Relaxed structures: P63/mmc Ti(10-11) on I-42d ZnSiAs2(100)

4 cells of Ti(10-11) on 1 of ZnSiAs2(100), with [1-210] along [010]; the film is strained by +3.1% and −4.6% in the plane and +1.0% along its normal. The learned potential PET-MAD placed the film on the substrate, for up to three pairs of terminations. DFT then relaxed up to 6 Å on each side of the interface, with the rest of the substrate held and the rest of the film rigid, and the same atoms of each slab alone.

The interface (32 As, 16 Si, 48 Ti and 16 Zn atoms), relaxed in r2SCAN+rVV10:
112
Lattice="5.5918 0 0 0 10.9018 0 0 0 48" pbc="T T F"
As 1.087 0.588 6.717
As 4.821 9.709 6.87
Si 2.855 10.704 8.194
Si 0.398 8.126 8.348
Zn 0.359 2.205 8.375
Zn 2.111 6.354 8.507
As 4.02 1.402 9.531
As 1.393 4.137 9.543
As 4.31 6.88 9.516
As 1.541 9.562 9.788
Si 5.543 5.436 10.941
Zn 5.534 0.068 10.981
Si 2.773 2.779 10.968
Zn 2.883 8.112 11.076
As 4.194 4.088 12.315
As 1.468 1.363 12.385
As 1.327 6.814 12.385
As 4.194 9.539 12.456
Si 2.796 0 13.783
Zn 0 2.725 13.783
Zn 2.796 5.451 13.783
Si 0 8.176 13.783
As 1.398 9.539 15.11
As 4.123 1.363 15.181
As 4.264 6.814 15.181
As 1.398 4.088 15.251
Zn 0 0 16.579
Si 2.796 2.725 16.579
Si 0 5.451 16.579
Zn 2.796 8.176 16.579
As 4.194 4.088 17.906
As 1.468 1.363 17.977
As 1.327 6.814 17.977
As 4.194 9.539 18.047
Si 2.796 0 19.375
Zn 0 2.725 19.375
Zn 2.796 5.451 19.375
Si 0 8.176 19.375
As 1.398 9.539 20.702
As 4.123 1.363 20.773
As 1.398 4.088 20.843
As 4.264 6.814 20.773
Zn 0 0 22.171
Si 2.796 2.725 22.171
Si 0 5.451 22.171
Zn 2.796 8.176 22.171
As 4.205 4.046 23.517
As 1.455 1.388 23.604
As 1.374 6.758 23.56
As 4.22 9.558 23.573
Si 2.847 0.011 24.923
Si 0.035 8.183 24.859
Zn 2.814 5.379 25.013
Zn 5.464 2.652 25.108
As 1.539 9.464 26.164
As 4.316 6.862 26.263
As 1.411 3.895 26.507
As 3.96 1.252 26.621
Si 0.237 5.59 27.701
Zn 3.393 8.592 27.804
Zn 0.404 10.787 27.817
Si 2.005 2.162 28.171
As 3.85 4.635 28.533
As 0.855 7.76 28.596
Ti 3.778 0.587 29.218
Ti 0.537 3.663 29.945
Ti 2.287 6.117 29.974
Ti 4.924 9.16 30.136
Ti 0.929 0.857 30.195
Ti 5.092 6.206 30.243
Ti 2.199 9.19 30.229
Ti 3.34 3.172 30.419
Ti 3.506 10.576 32.053
Ti 3.547 7.615 32.183
Ti 4.975 2.033 32.252
Ti 0.712 7.513 32.286
Ti 1.998 2.067 32.386
Ti 2.013 4.926 32.414
Ti 4.85 4.857 32.497
Ti 0.705 10.309 32.469
Ti 3.46 3.329 34.423
Ti 2.127 8.786 34.449
Ti 0.68 3.335 34.507
Ti 4.892 8.78 34.462
Ti 2.075 0.758 34.729
Ti 4.871 0.758 34.729
Ti 0.677 6.209 34.729
Ti 3.473 6.209 34.729
Ti 2.074 4.581 36.701
Ti 4.87 4.581 36.701
Ti 0.676 10.032 36.701
Ti 3.472 10.032 36.701
Ti 0.677 2.027 36.941
Ti 3.473 2.027 36.941
Ti 2.075 7.478 36.941
Ti 4.871 7.478 36.941
Ti 2.072 0.473 38.964
Ti 4.868 0.473 38.964
Ti 0.675 5.924 38.964
Ti 3.47 5.924 38.964
Ti 2.068 3.354 39.249
Ti 4.864 3.354 39.249
Ti 0.67 8.805 39.249
Ti 3.466 8.805 39.249
Ti 0.664 1.752 41.048
Ti 3.46 1.752 41.048
Ti 2.062 7.203 41.048
Ti 4.858 7.203 41.048
Ti 0.659 4.592 41.293
Ti 3.455 4.592 41.293
Ti 2.057 10.043 41.293
Ti 4.853 10.043 41.293

The slab of I-42d ZnSiAs2(100) alone (32 As, 16 Si and 16 Zn atoms), relaxed in r2SCAN+rVV10:
64
Lattice="5.5918 0 0 0 10.9018 0 0 0 35.84" pbc="T T F"
As 1.087 0.588 6.671
As 4.821 9.709 6.824
Si 2.855 10.704 8.148
Zn 0.359 2.205 8.329
Si 0.398 8.126 8.302
Zn 2.111 6.354 8.461
As 4.02 1.402 9.485
As 1.393 4.137 9.498
As 4.31 6.88 9.471
As 1.541 9.562 9.742
Zn 5.534 0.068 10.936
Si 2.773 2.779 10.922
Si 5.543 5.436 10.896
Zn 2.883 8.112 11.03
As 1.468 1.363 12.339
As 4.194 4.088 12.269
As 1.327 6.814 12.339
As 4.194 9.539 12.41
Si 2.796 0 13.737
Zn 0 2.725 13.737
Zn 2.796 5.451 13.737
Si 0 8.176 13.737
As 4.123 1.363 15.135
As 4.264 6.814 15.135
As 1.398 9.539 15.065
As 1.398 4.088 15.206
Zn 0 0 16.533
Si 2.796 2.725 16.533
Si 0 5.451 16.533
Zn 2.796 8.176 16.533
As 1.468 1.363 17.931
As 4.194 4.088 17.861
As 1.327 6.814 17.931
As 4.194 9.539 18.002
Si 2.796 0 19.329
Zn 0 2.725 19.329
Zn 2.796 5.451 19.329
Si 0 8.176 19.329
As 4.123 1.363 20.727
As 4.264 6.814 20.727
As 1.398 9.539 20.657
As 1.398 4.088 20.797
Zn 0 0 22.125
Si 2.796 2.725 22.125
Si 0 5.451 22.125
Zn 2.796 8.176 22.125
As 4.155 4.111 23.433
As 1.525 1.283 23.533
As 1.335 6.856 23.53
As 4.218 9.524 23.592
Zn 5.495 2.625 24.765
Zn 2.827 5.526 24.94
Si 0.029 8.236 24.956
Si 2.886 10.843 24.983
As 1.258 4.068 26.088
As 4.107 1.406 26.379
As 4.37 6.846 26.372
As 1.413 9.581 26.386
Zn 0.693 0.898 27.412
Si 2.418 2.641 27.534
Zn 2.424 7.636 27.523
Si 5.549 5.237 27.665
As 3.574 4.248 28.996
As 1.722 5.997 29.159

The strained slab of P63/mmc Ti(10-11) alone (48 Ti atoms), relaxed in r2SCAN+rVV10:
48
Lattice="5.5918 0 0 0 10.9018 0 0 0 25.6" pbc="T T F"
Ti 0.743 0.757 7.196
Ti 3.539 0.758 7.195
Ti 2.14 6.208 7.196
Ti 4.936 6.209 7.195
Ti 0.747 3.635 7.424
Ti 3.543 3.635 7.424
Ti 2.145 9.085 7.424
Ti 4.941 9.086 7.424
Ti 2.145 2.002 9.281
Ti 4.941 2.002 9.282
Ti 0.746 7.453 9.281
Ti 3.542 7.453 9.282
Ti 2.145 4.832 9.498
Ti 4.941 4.833 9.498
Ti 0.748 10.284 9.498
Ti 3.544 10.284 9.498
Ti 0.746 3.317 11.55
Ti 3.542 3.317 11.549
Ti 2.144 8.768 11.55
Ti 4.939 8.768 11.55
Ti 2.147 0.745 11.814
Ti 4.943 0.745 11.814
Ti 0.749 6.196 11.814
Ti 3.545 6.196 11.814
Ti 2.146 4.568 13.786
Ti 4.942 4.568 13.786
Ti 0.748 10.019 13.786
Ti 3.544 10.019 13.786
Ti 0.749 2.014 14.026
Ti 3.545 2.014 14.026
Ti 2.147 7.464 14.026
Ti 4.943 7.464 14.026
Ti 2.144 0.46 16.049
Ti 4.94 0.46 16.049
Ti 0.746 5.911 16.049
Ti 3.542 5.911 16.049
Ti 2.14 3.341 16.334
Ti 4.936 3.341 16.334
Ti 0.742 8.792 16.334
Ti 3.538 8.792 16.334
Ti 0.736 1.739 18.134
Ti 3.532 1.739 18.134
Ti 2.134 7.19 18.134
Ti 4.93 7.19 18.134
Ti 0.731 4.579 18.378
Ti 3.526 4.579 18.378
Ti 2.128 10.03 18.378
Ti 4.924 10.03 18.378
